Relaxed structures: amorphous SiO2/HfO2 with an oxide layer of 75% Mo and 25% Ac

Each slab has the added oxide between SiO2 below and HfO2 above. Learned potentials melted, quenched and relaxed it. DFT then relaxed only its middle, for up to 12 steps.

A slab (Ac2Hf24Mo6O117Si24), relaxed in r2SCAN:
173
Lattice="10.5 0 0 0 10.5 0 0 0 31" pbc="T T F"
O 0.84 8.941 5.402
O 9.098 7.178 5.645
O 5.346 7.885 5.721
O 3.725 9.862 5.666
O 8.989 4.465 5.907
O 6.382 10.398 5.856
O 1.665 0.791 5.969
O 8.192 1.866 6.062
O 2.261 3.598 6.134
O 4.191 5.452 6.098
O 6.791 5.821 6.122
Si 2.143 9.735 6.107
Si 9.937 8.491 6.181
Si 5.168 9.394 6.289
O 8.937 9.77 6.271
Si 8.383 5.905 6.391
Si 5.375 6.476 6.52
Si 7.77 0.373 6.57
Si 1.586 2.216 6.731
Si 9.028 3.075 6.759
O 0.037 2.566 6.937
Si 2.922 4.879 6.925
O 1.899 6.135 7.164
O 2.336 8.826 7.468
O 10.449 7.977 7.636
Si 1.474 7.513 7.944
O 5.347 9.317 7.918
O 8.534 5.994 8.017
O 2.355 1.893 8.118
O 5.153 6.781 8.117
O 7.542 0.557 8.166
O 8.458 3.424 8.257
O 3.437 4.273 8.356
Si 5.214 8.133 9.033
Si 8.52 4.809 9.127
Si 2.932 2.97 9.171
O 1.673 7.356 9.557
Si 7.473 0.444 9.746
O 6.553 7.92 9.941
O 9.858 4.912 10.045
O 8.57 9.788 10.015
O 1.633 3.268 10.12
O 7.267 4.91 10.149
O 4.125 8.646 10.085
O 5.945 0.142 10.22
O 4.054 2.414 10.193
O 8.003 1.701 10.64
Si 4.843 9.768 11.05
Si 1.257 7.807 11.063
O 0.345 9.144 11.091
Si 9.271 9.35 11.398
O 3.597 0.151 11.533
Si 10.116 5.289 11.614
Si 6.778 7.913 11.561
Si 3.846 1.75 11.676
Si 1.191 2.987 11.656
O 0.244 6.747 11.713
O 10.328 2.13 11.799
Si 7.167 5.123 11.761
O 8.347 8.117 11.908
Si 8.834 1.566 12.05
O 6.385 6.478 12.129
O 2.508 7.96 12.13
O 5.721 8.995 12.187
O 0.767 4.393 12.313
O 2.513 2.362 12.378
O 8.686 5.125 12.354
O 9.069 0.028 12.476
O 5.224 1.75 12.489
O 6.232 4.052 12.457
O 7.867 2.19 13.189
Si 6.31 2.672 13.258
Mo 2.5 7.938 14.032
O 0.868 8.237 14.423
O 5.735 2.793 14.733
O 2.842 6.365 14.696
O 3.432 9.05 15.067
O 0.913 2.3 15.599
O 9.132 8.919 15.668
O 3.342 1.077 15.979
O 7.044 1.125 16.325
O 0.274 6.397 16.309
Hf 5.17 2.097 16.453
Mo 10.326 8.089 16.595
O 3.498 3.428 16.705
O 8.2 5.457 16.789
Mo 1.987 2.237 16.883
O 1.428 8.852 16.945
O 6.907 8.89 16.939
Ac 2.517 5.644 17.13
Hf 3.248 9.824 17.165
Mo 7.746 10.312 17.307
O 6.204 3.615 17.431
O 3.864 7.709 17.581
O 9.572 0.143 17.727
O 4.877 0.473 17.774
O 1.796 0.719 17.979
O 1.252 3.545 17.986
Mo 7.705 4.441 18.029
O 9.636 8.026 18.271
O 8.925 3.197 18.498
O 6.152 7.001 18.607
O 7.228 0.139 18.971
Mo 4.708 7.575 19.23
O 3.539 9.43 19.268
Hf 0.127 0.105 19.398
O 4.028 5.595 19.442
O 9.211 5.627 19.382
O 3.61 2.288 19.646
O 6.774 4.954 19.575
O 1.31 5.757 19.581
Hf 5.088 0.454 19.844
O 6.121 2.187 19.79
Hf 0.042 4.044 19.756
O 1.122 8.914 19.756
O 0.431 2.01 20.035
Hf 10.415 7.261 20.016
O 5.754 8.945 20.04
Hf 5.062 3.811 20.162
O 9.121 10.04 20.596
Ac 8.152 1.91 20.998
O 3.711 7.459 21.017
Hf 2.372 2.081 21.216
Hf 7.828 5.561 21.247
Hf 2.64 5.656 21.234
Hf 7.462 8.933 21.245
Hf 2.556 9.195 21.217
O 9.187 4.052 21.315
O 8.921 7.382 21.28
O 3.719 0.385 21.397
O 1.266 3.944 21.5
O 1.227 0.288 21.64
O 3.705 3.932 21.599
O 6.483 0.199 21.678
O 6.408 3.981 21.734
O 6.485 7.17 21.718
O 1.225 7.255 21.711
O 2.366 2.061 23.349
O 7.615 2.072 23.341
O 2.368 5.567 23.348
O 7.618 5.558 23.341
O 2.365 9.063 23.349
O 7.613 9.06 23.34
O 5.089 2.065 23.536
O 10.341 2.065 23.535
O 5.091 5.564 23.534
O 10.344 5.566 23.54
O 5.087 9.065 23.536
O 10.338 9.065 23.535
Hf 0.958 0.315 23.831
Hf 6.204 0.315 23.824
Hf 0.961 3.814 23.831
Hf 6.212 3.814 23.826
Hf 0.96 7.316 23.833
Hf 6.207 7.315 23.823
Hf 3.626 2.063 24.931
Hf 8.873 2.064 24.925
Hf 3.628 5.563 24.929
Hf 8.873 5.562 24.927
Hf 3.623 9.063 24.932
Hf 8.871 9.063 24.924
O 2.332 0.313 25.303
O 7.581 0.316 25.289
O 2.337 3.816 25.301
O 7.584 3.816 25.302
O 2.334 7.316 25.305
O 7.582 7.311 25.293
O 4.774 0.314 25.356
O 10.021 0.314 25.353
O 4.779 3.813 25.354
O 10.026 3.812 25.355
O 4.777 7.313 25.352
O 10.023 7.316 25.357

A slab (Ac2Hf24Mo6O117Si24), relaxed in r2SCAN:
173
Lattice="10.5 0 0 0 10.5 0 0 0 31" pbc="T T F"
O 9.739 0.756 5.362
O 1.187 9.284 5.492
O 9.006 8.667 5.69
O 8.738 3.546 5.789
O 8.251 6.157 5.774
Si 10.173 9.781 5.948
O 2.245 6.961 6.149
O 3.973 8.956 6.091
O 6.047 0.08 6.207
Si 9.345 2.083 6.273
O 5.645 2.652 6.299
O 3.972 4.904 6.298
O 6.487 8.022 6.36
Si 2.411 8.58 6.364
Si 8.047 7.609 6.487
Si 8.325 4.835 6.711
O 3.032 2.526 6.816
Si 5.438 9.182 6.766
O 0.265 2.458 6.939
Si 4.377 3.445 6.93
Si 6.451 1.424 7.011
O 8.058 1.578 7.133
Si 2.793 5.747 7.077
O 1.712 4.614 7.549
Si 1.647 2.975 7.571
O 6.914 4.845 7.557
O 10.213 9.863 7.569
O 9.506 5.06 7.823
O 2.159 9.079 7.899
O 8.411 7.379 8.096
O 3.34 6.514 8.39
O 5.422 9.258 8.41
O 5.941 1.275 8.544
O 4.755 3.789 8.49
O 0.404 7.352 8.493
Si 0.667 8.96 8.513
Si 9.608 6.411 8.722
Si 6.05 4.673 8.938
O 1.731 2.239 9
Si 5.915 10.424 9.427
O 5.577 6.119 9.647
Si 3.918 6.388 9.887
O 6.865 3.806 10.001
O 0.456 9.493 9.97
O 7.431 10.113 10.076
O 9.158 6.203 10.232
Si 1.659 2.507 10.608
O 4.95 0.094 10.706
O 0.799 3.889 10.729
O 3.36 7.685 10.689
O 3.525 5.102 10.759
O 0.983 1.171 11.237
O 8.227 1.946 11.269
O 3.073 2.73 11.444
Si 7.077 3.108 11.437
Ac 7.536 7.393 11.445
Si 0.542 10.138 11.431
Si 8.058 0.35 11.452
O 1.055 6.538 11.547
Si 2.247 7.599 11.94
O 9.426 10.088 11.882
O 5.75 2.313 11.951
Si 0.765 4.974 11.965
Si 3.386 4.214 12.134
Si 5.367 0.737 12.158
O 1.561 9.096 12.187
O 7.433 4.327 12.402
O 6.842 0.036 12.512
O 9.975 4.65 12.803
O 2.008 4.536 12.906
O 5.614 7.456 13.028
O 4.208 0.438 13.207
O 4.525 4.685 13.19
O 3.036 7.052 13.202
Si 8.55 4.974 13.435
O 8.329 6.547 13.388
O 1.162 0.764 13.815
Mo 4.696 6.429 14.121
Mo 2.708 0.395 14.413
O 8.461 4.074 14.769
O 6.236 5.983 15.177
O 2.611 9.405 15.295
O 4.026 7.208 15.505
O 3.092 1.55 15.669
O 5.849 2.754 15.762
Mo 7.466 3.446 16.229
O 0.603 4.451 16.223
O 3.413 4.394 16.266
O 6.339 8.544 16.373
Mo 6.724 6.915 16.851
O 8.369 2.254 17.016
Hf 4.335 2.593 17.123
Mo 1.932 4.572 17.243
O 7.304 4.796 17.281
Ac 3.937 9.05 17.491
O 8.279 7.063 17.663
O 4.856 0.817 17.966
O 1.944 6.218 17.968
O 5.352 6.701 17.985
O 2.202 2.963 18.153
O 5.32 3.308 18.555
O 2.729 10.309 19.417
O 3.585 7.913 19.646
O 7.558 2.775 19.749
O 0.007 5.469 19.738
O 0.076 7.966 19.711
O 10.298 0.316 19.821
O 7.389 0.379 19.839
Hf 5.631 1.69 19.756
O 10.31 2.695 19.777
O 6.956 8.047 19.764
O 7.081 5.569 19.87
Hf 1.749 1.539 19.973
O 3.567 5.356 19.986
Hf 8.766 6.878 19.973
Hf 1.764 6.709 20.064
O 3.643 2.151 20.209
Hf 5.286 6.702 20.173
Mo 8.885 1.608 20.384
Hf 0.086 9.344 21.245
Hf 3.461 9.431 21.178
Hf 3.668 3.908 21.32
Hf 0.073 4.222 21.303
Hf 7.137 4.218 21.32
Hf 6.947 9.377 21.256
O 5.251 0.23 21.403
O 5.55 2.987 21.424
O 1.749 3.06 21.395
O 1.826 8.242 21.501
O 8.789 8.319 21.461
O 5.21 8.22 21.559
O 1.763 0.328 21.722
O 8.843 5.583 21.714
O 8.84 0.366 21.802
O 8.871 2.904 21.778
O 5.382 5.463 21.805
O 1.67 5.569 21.764
O 0.036 4.407 23.412
O 3.561 4.407 23.415
O 7.049 4.405 23.418
O 0.051 9.657 23.41
O 3.571 9.659 23.407
O 7.06 9.656 23.413
O 0.051 1.685 23.603
O 3.556 1.686 23.601
O 7.054 1.686 23.61
O 0.053 6.932 23.61
O 3.558 6.934 23.611
O 7.054 6.935 23.616
Hf 1.805 0.576 23.887
Hf 5.307 0.572 23.891
Hf 8.802 0.571 23.894
Hf 1.803 5.826 23.895
Hf 5.306 5.821 23.904
Hf 8.8 5.82 23.901
Hf 0.048 3.158 24.995
Hf 3.553 3.157 24.996
Hf 7.051 3.158 25.003
Hf 0.057 8.41 24.996
Hf 3.561 8.412 24.995
Hf 7.059 8.412 25.002
O 1.801 2.017 25.413
O 5.298 2.011 25.419
O 8.803 2.012 25.421
O 1.795 4.456 25.362
O 5.3 4.454 25.38
O 8.794 4.455 25.379
O 1.807 7.27 25.419
O 5.306 7.266 25.427
O 8.81 7.264 25.425
O 1.812 9.71 25.359
O 5.311 9.708 25.371
O 8.807 9.707 25.373

A slab (Ac2Hf24Mo6O117Si24), relaxed in r2SCAN:
173
Lattice="10.5 0 0 0 10.5 0 0 0 30" pbc="T T F"
O 0.157 7.94 5.125
O 8.508 2.124 5.158
O 2.84 7.321 5.208
O 8 7.351 5.168
O 0.565 1.267 5.312
O 2.162 9.77 5.322
O 5.884 2.443 5.397
O 5.411 6.386 5.373
O 3.276 1.653 5.529
O 7.429 4.682 5.526
O 9.048 9.944 5.523
Si 1.643 8.293 5.705
Si 9.534 1 5.791
Si 7.337 3.072 5.831
Si 6.974 6.236 5.844
Si 9.2 8.319 5.774
Si 1.981 0.748 5.937
Si 3.934 6.487 6.067
Si 4.66 1.943 6.347
O 3.195 5.057 6.292
O 4.979 0.571 7.163
O 1.437 8.235 7.302
O 9.583 1.3 7.394
O 7.467 2.858 7.439
O 4.41 3.12 7.436
O 7.012 6.582 7.445
O 9.196 7.953 7.377
O 4.149 7.168 7.509
O 1.915 0.639 7.583
Si 3.121 4.091 7.58
O 1.792 3.168 7.712
O 7.395 0.229 8.009
Si 8.22 1.629 8.197
Si 5.835 0.018 8.416
Si 8.152 7.243 8.406
Si 1.863 1.843 8.675
O 3.719 4.873 8.889
Si 1.427 7.7 8.865
O 5.276 9.059 8.878
Si 4.417 7.658 9.007
O 0.837 6.171 9.262
O 8.809 6.209 9.38
O 2.902 7.888 9.534
O 7.823 8.485 9.472
O 5.597 1.091 9.649
O 3.12 1.711 9.637
O 6.711 4.37 9.619
O 0.6 1.859 9.699
O 8.371 2.147 9.654
O 0.48 8.711 9.709
Si 5.122 4.853 9.861
O 5.194 6.524 9.916
Si 10.057 5.671 10.23
Si 4.49 1.942 10.443
Si 7.891 3.52 10.389
O 9.392 4.198 10.501
O 4.644 3.519 10.706
Si 7.903 9.071 10.983
O 7.567 0.132 11.294
Si 0.521 1.526 11.281
Si 0.471 9.056 11.287
O 1.079 0.027 11.507
O 10.301 6.154 11.745
O 9.381 8.924 11.708
O 7.354 2.786 11.751
O 6.801 8.239 11.814
O 4.296 1.367 11.977
O 9.629 1.608 12.033
O 1.575 2.499 12.089
O 6.104 5.079 12.067
O 1.323 8.096 12.249
Si 8.032 1.387 12.254
O 4.016 9.19 12.273
Si 0.638 6.815 12.985
Mo 5.327 8.375 12.973
Mo 2.994 1.967 13.144
O 4.812 6.761 13.456
Mo 6.478 5.356 13.717
O 7.76 1.085 13.816
O 1.634 5.812 13.758
O 7.593 6.679 13.785
O 3.49 3.39 14.025
O 2.57 0.788 14.257
O 7.458 3.938 14.257
O 10.309 7.299 14.304
O 5.975 9.231 14.37
Ac 8.446 8.81 14.869
O 5.454 5.263 15.389
Hf 7.402 2.263 15.519
O 5.495 2.327 15.557
Mo 0.996 5.97 15.64
O 9.668 2.014 15.782
O 10.194 4.94 15.902
Hf 4.069 3.648 16.117
O 2.417 5.005 16.142
O 7.437 7.382 16.522
O 10.217 9.794 16.573
O 7.862 0.587 16.84
O 0.864 7.274 16.884
Mo 9.817 0.927 17.138
O 7.472 3.852 17.114
Hf 6.509 5.681 17.052
O 3.362 2.473 17.473
O 4.24 8.332 17.604
O 4.933 4.512 17.788
O 0.747 1.718 17.915
Ac 7.378 8.771 18.612
O 6.032 6.716 18.752
O 9.283 7.101 18.813
Hf 0.511 8.158 18.829
O 9.023 1.748 18.882
O 5.89 2.154 19.009
O 9.384 4.376 19.024
O 2.138 9.568 18.972
Hf 7.647 3.239 19.069
Hf 4.046 3.252 19.148
O 2.324 7.045 19.101
Mo 3.62 8.616 19.152
O 2.199 4.135 19.259
O 9.845 9.812 19.267
Hf 0.451 3.23 19.356
O 4.882 9.877 19.677
O 7.315 4.836 20.264
O 4.197 4.944 20.479
Hf 9.227 5.989 20.458
O 7.431 10.265 20.484
Hf 5.778 0.958 20.624
Hf 2.292 5.742 20.632
Hf 5.826 6.119 20.632
Hf 9.204 0.622 20.668
O 0.472 4.957 20.791
O 0.425 7.498 20.8
O 4.126 7.559 20.811
O 0.303 2.04 20.889
O 4.106 2.13 20.883
O 7.6 2.196 20.942
O 7.538 7.358 20.931
O 2.273 4.027 22.52
O 5.77 4.034 22.517
O 9.271 4.028 22.515
O 2.274 9.276 22.519
O 5.771 9.283 22.515
O 9.268 9.279 22.516
O 2.271 1.498 22.711
O 5.77 1.506 22.709
O 9.272 1.501 22.711
O 2.271 6.748 22.713
O 5.771 6.756 22.716
O 9.271 6.751 22.706
Hf 0.522 2.615 23.001
Hf 4.02 2.619 23.001
Hf 7.521 2.619 22.998
Hf 0.521 7.865 22.998
Hf 4.019 7.868 23.003
Hf 7.521 7.87 22.999
Hf 2.27 0.029 24.103
Hf 5.77 0.033 24.099
Hf 9.269 0.03 24.101
Hf 2.27 5.279 24.104
Hf 5.77 5.282 24.104
Hf 9.27 5.281 24.098
O 0.52 1.177 24.53
O 4.02 1.178 24.527
O 7.519 1.18 24.524
O 0.52 3.985 24.472
O 4.022 3.986 24.476
O 7.521 3.987 24.472
O 0.518 6.427 24.527
O 4.018 6.428 24.531
O 7.524 6.43 24.526
O 0.519 9.235 24.47
O 4.022 9.237 24.476
O 7.521 9.237 24.474

A slab (Ac2Hf24Mo6O117Si24), relaxed in r2SCAN:
173
Lattice="10.5 0 0 0 10.5 0 0 0 31" pbc="T T F"
O 2.934 7.616 5.265
O 2.021 5.082 5.419
O 2.283 10.496 5.633
O 10.009 3.853 5.784
O 4.697 5.555 5.824
Si 3.159 6.142 5.949
O 1.854 2.555 6.039
O 7.084 4.106 6.04
Si 2.674 8.983 6.147
Si 1.091 3.98 6.217
O 6.705 0.15 6.398
Si 2.622 1.268 6.617
O 4.266 1.364 6.605
Si 8.585 3.684 6.631
O 9.384 10.019 6.594
Si 6.032 5.204 6.713
O 4.204 9.258 6.725
Si 5.177 0.056 7.004
O 8.49 2.088 6.974
O 6.965 6.523 6.967
O 1.292 8.655 6.979
Si 8.154 0.487 7.125
O 9.471 7.399 7.197
Si 10.236 8.835 7.39
O 2.877 6.383 7.537
O 1.141 4.42 7.784
O 8.774 4.814 7.811
Si 8.352 6.4 7.829
O 2.164 1.002 8.177
O 5.543 4.683 8.187
Si 2.068 5.465 8.6
O 5.476 10.496 8.567
O 8.065 0.122 8.703
O 4.164 2.529 8.934
O 10.206 9.215 8.971
Si 4.624 4.014 9.332
O 8.097 6.726 9.401
Si 2.896 1.647 9.463
O 3.227 4.782 9.465
O 1.317 6.364 9.712
Si 9.046 9.969 9.818
Si 5.011 10.327 10.097
O 1.797 2.522 10.23
O 3.576 0.528 10.387
O 4.743 8.781 10.422
O 8.104 8.975 10.693
O 9.816 0.51 10.787
O 5.214 3.969 10.848
Si 7.805 7.38 10.859
O 6.163 0.524 10.993
Si 1.861 6.259 11.259
O 6.275 6.995 11.315
O 3.444 6.676 11.366
Si 4.775 7.62 11.534
Si 1.693 3.152 11.719
O 1.543 4.752 11.753
O 8.819 6.907 12.029
Si 9.739 1.284 12.219
O 0.919 7.171 12.195
O 8.182 1.763 12.3
O 0.34 2.49 12.315
Si 4.702 3.457 12.31
Si 6.696 1.135 12.381
O 3.176 2.908 12.381
O 5.694 2.318 12.846
O 2.07 10.42 12.817
O 4.668 8.201 13.028
Si 10.054 7.043 13.082
O 4.881 4.698 13.377
O 10.039 0.315 13.469
O 6.574 10.482 13.534
O 10.17 8.368 14.087
Mo 1.086 9.84 14.054
O 9.852 5.965 14.257
O 2.332 8.341 14.441
Si 3.941 8.295 14.464
Mo 4.421 5.061 15.133
Mo 6.225 0.456 15.333
O 2.918 4.359 15.334
O 4.364 6.893 15.269
O 4.564 9.521 15.285
O 1.503 0.187 15.513
O 7.533 1.608 15.469
O 4.942 1.567 15.793
Hf 9.656 7.056 15.963
O 7.556 7.77 16.108
O 5.579 4.381 16.238
O 1.131 6.516 16.671
O 6.54 10.112 16.879
O 9.797 2.38 17.235
O 9.05 5.699 17.198
O 10.11 8.618 17.207
Ac 3.385 0.113 17.279
O 2.152 2.462 17.343
Ac 6.894 2.696 17.672
Mo 6.713 8.05 17.669
O 3.387 5.467 17.9
Mo 0.68 2.253 18.223
Mo 1.775 5.971 18.216
O 4.981 8.442 18.188
O 6.89 6.435 18.331
O 0.967 0.45 18.523
O 0.844 4.477 18.524
O 2.234 8.316 18.606
O 4.891 1.683 18.674
O 7.884 8.816 18.803
Hf 0.331 8.917 18.941
Hf 8.843 5.748 19.156
O 8.262 3.896 19.459
O 0.11 6.839 19.483
O 7.71 1.276 19.554
O 3.435 10.289 20.012
O 0.098 2.575 20.071
O 2.574 6.335 20.127
Hf 3.798 8.317 20.068
O 2.838 3.248 20.293
O 5.125 6.669 20.383
O 9.793 10.107 20.423
Hf 4.11 1.672 20.452
Hf 7.799 9.979 20.493
O 7.98 6.672 20.674
Hf 8.633 2.504 20.886
Hf 4.195 4.971 20.858
O 5.415 3.389 20.969
O 5.802 9.207 21.035
O 0.923 8.541 21.306
Hf 1.254 3.267 21.66
Hf 1.265 6.617 21.659
O 0.046 4.939 21.839
Hf 6.517 7.276 21.77
O 7.684 0.902 22.013
O 2.213 1.343 21.992
Hf 0.657 10.387 22.019
O 2.605 4.89 22.102
O 3.284 7.922 22.087
O 4.915 1.297 22.328
O 10.113 1.686 22.303
O 7.922 3.802 22.314
O 7.852 8.827 22.298
O 5.098 5.344 22.788
Hf 6.077 3.247 23.07
Hf 6.087 10.233 23.069
O 7.534 6.553 23.42
O 5.512 8.127 23.616
O 1.985 9.936 23.615
O 1.62 3.292 23.74
O 9.996 9.911 23.738
O 1.839 6.551 23.755
Hf 3.196 1.3 23.877
Hf 8.802 1.157 24.029
O 4.245 3.118 24.029
Hf 8.835 4.979 23.994
O 9.882 6.77 23.992
Hf 3.139 4.912 24.054
Hf 3.428 8.336 24.063
O 6.863 1.838 24.164
O 9.491 3.075 24.233
O 4.423 10.26 24.301
Hf 8.498 8.279 24.399
O 7.495 10.073 24.397
O 6.926 4.492 24.774
Hf 6.053 6.356 24.853
O 4.057 6.503 25.115
Hf 0.803 10.009 25.327
Hf 0.627 3.124 25.434
O 2.016 1.341 25.54
Hf 0.742 6.662 25.453
O 10.011 1.159 25.721
O 2.096 8.387 25.693
O 2.008 4.767 25.762
O 10.032 4.95 25.774
O 7.328 7.483 25.805
O 10.069 8.42 25.878

A slab (Ac2Hf24Mo6O117Si24), relaxed in r2SCAN:
173
Lattice="10.5 0 0 0 10.5 0 0 0 31" pbc="T T F"
O 0.076 7.246 5.337
O 2.615 6.814 5.513
O 3.907 4.44 5.918
O 7.717 6.801 5.867
O 5.443 2.107 6.004
O 1.752 9.341 5.979
O 6.523 4.466 6.055
Si 1.427 7.761 6.089
O 3.986 0.092 6.163
O 5.176 6.732 6.155
Si 3.738 6.014 6.346
Si 9.23 7.217 6.266
O 6.92 10.473 6.349
Si 5.208 3.607 6.481
O 9.103 8.836 6.452
Si 6.545 5.991 6.622
Si 5.449 0.635 6.683
Si 2.524 10.424 6.911
O 1.488 1.186 7.137
Si 8.323 10.082 7.12
O 9.348 0.839 7.322
O 9.539 5.99 7.311
O 10.342 3.313 7.351
O 1.266 7.563 7.705
Si 0.108 1.765 7.831
O 3.376 6.123 7.931
O 5.057 3.62 8.097
Si 10.142 4.735 8.131
O 5.37 0.556 8.303
O 6.45 5.825 8.273
O 2.964 9.984 8.43
O 7.96 9.428 8.546
O 1.083 5.178 8.742
Si 2.001 6.512 8.702
Si 5.653 4.68 9.16
Si 4.172 0.146 9.308
O 0.208 1.771 9.436
O 9.198 4.666 9.45
O 3.768 1.578 9.925
Si 8.566 8.693 9.869
O 10.207 8.705 9.936
O 8.157 7.114 9.978
O 6.696 3.827 10.055
O 2.023 7.267 10.13
O 4.557 5.191 10.314
O 4.656 9.642 10.465
Si 8.949 5.813 10.583
Si 0.649 7.748 10.879
Si 0.43 1.806 11.013
O 10.325 6.391 11.202
O 8.016 9.459 11.178
O 1.814 1.132 11.459
Si 3.309 1.775 11.456
Si 7.036 3.932 11.632
O 0.459 3.337 11.663
O 9.741 1.09 11.814
O 3.341 3.328 11.793
O 8.161 5.088 11.795
Si 4.258 4.675 11.876
O 7.536 2.486 12.103
Si 4.595 9.815 12.083
O 0.952 8.523 12.246
O 4.247 0.87 12.411
O 5.721 4.304 12.472
O 3.483 8.84 12.655
O 5.964 9.373 12.749
Si 7.556 9.463 12.716
Si 8.634 1.629 12.877
O 3.506 5.582 12.962
Si 2.092 8.6 13.386
O 7.992 0.312 13.502
Mo 0.526 3.339 13.536
O 8.141 8.23 13.581
O 1.682 2.231 14.025
O 9.359 2.612 13.976
O 0.943 4.869 14.182
O 2.193 7.312 14.318
O 1.748 9.829 14.431
Mo 3.021 5.671 14.914
O 7.275 5.972 15.027
O 3.448 3.908 15.218
Mo 7.417 7.641 15.222
O 5.89 8.411 15.521
O 4.452 6.32 15.579
O 0.174 7.989 15.843
O 4.727 1.21 15.921
Mo 1.163 9.302 16.134
O 7.528 1.316 16.498
O 1.993 5.803 16.468
O 8.424 8.156 16.63
O 1.418 2.948 16.846
O 0.229 0.143 16.918
Hf 3.464 2.734 16.892
Mo 5.991 1.112 17.166
O 2.469 8.774 17.185
O 9.622 5.617 17.452
O 6.876 6.58 17.694
Ac 4.627 7.614 17.761
O 2.814 1.041 17.988
O 5.393 2.669 17.956
Hf 1.167 4.692 17.964
O 5.902 10.038 18.086
Mo 8.594 6.852 18.158
Hf 0.838 1.558 18.286
O 3.138 4.144 18.318
O 10.236 3.211 18.729
O 9.926 8.042 18.671
O 0.562 0.071 19.743
O 0.682 5.395 19.807
O 8.258 5.861 19.79
O 4.532 6.25 19.805
O 7.615 8.319 19.809
O 8.012 0.352 19.9
O 4.26 9.012 19.931
Hf 3.202 0.272 19.966
O 1.929 2.122 20.106
O 4.87 1.134 20.15
Hf 9.441 9.341 20.16
Ac 4.897 3.872 20.345
Hf 9.345 4.178 20.324
Hf 6.164 9.782 20.323
O 7.492 3.216 20.539
O 2.215 7.972 21.11
Hf 4.077 7.232 21.442
Hf 8.019 1.557 21.529
O 9.844 2.648 21.517
Hf 0.926 6.567 21.484
Hf 7.623 6.905 21.515
O 9.661 7.862 21.455
Hf 0.842 1.269 21.556
O 5.988 8.153 21.669
O 9.636 0.123 21.945
O 2.551 0.231 21.887
O 6.229 5.473 21.916
O 2.742 5.562 21.944
O 6.458 0.314 21.991
O 9.616 5.351 21.976
O 0.926 1.447 23.62
O 4.416 1.447 23.62
O 7.922 1.443 23.617
O 0.929 6.695 23.601
O 4.412 6.695 23.602
O 7.922 6.689 23.599
O 0.924 4.165 23.813
O 4.424 4.166 23.813
O 7.924 4.16 23.803
O 0.927 9.419 23.803
O 4.422 9.42 23.803
O 7.924 9.415 23.796
Hf 2.674 0.038 24.1
Hf 6.174 0.033 24.095
Hf 9.675 0.033 24.096
Hf 2.674 5.283 24.091
Hf 6.175 5.277 24.087
Hf 9.674 5.276 24.087
Hf 0.924 2.696 25.207
Hf 4.424 2.696 25.206
Hf 7.924 2.694 25.203
Hf 0.926 7.943 25.187
Hf 4.422 7.944 25.188
Hf 7.924 7.941 25.182
O 2.673 1.4 25.582
O 6.174 1.397 25.573
O 9.674 1.395 25.575
O 2.674 3.845 25.626
O 6.177 3.842 25.625
O 9.67 3.841 25.624
O 6.172 6.648 25.553
O 9.675 6.645 25.555
O 2.672 6.65 25.566
O 2.674 9.093 25.619
O 6.176 9.088 25.614
O 9.673 9.086 25.612
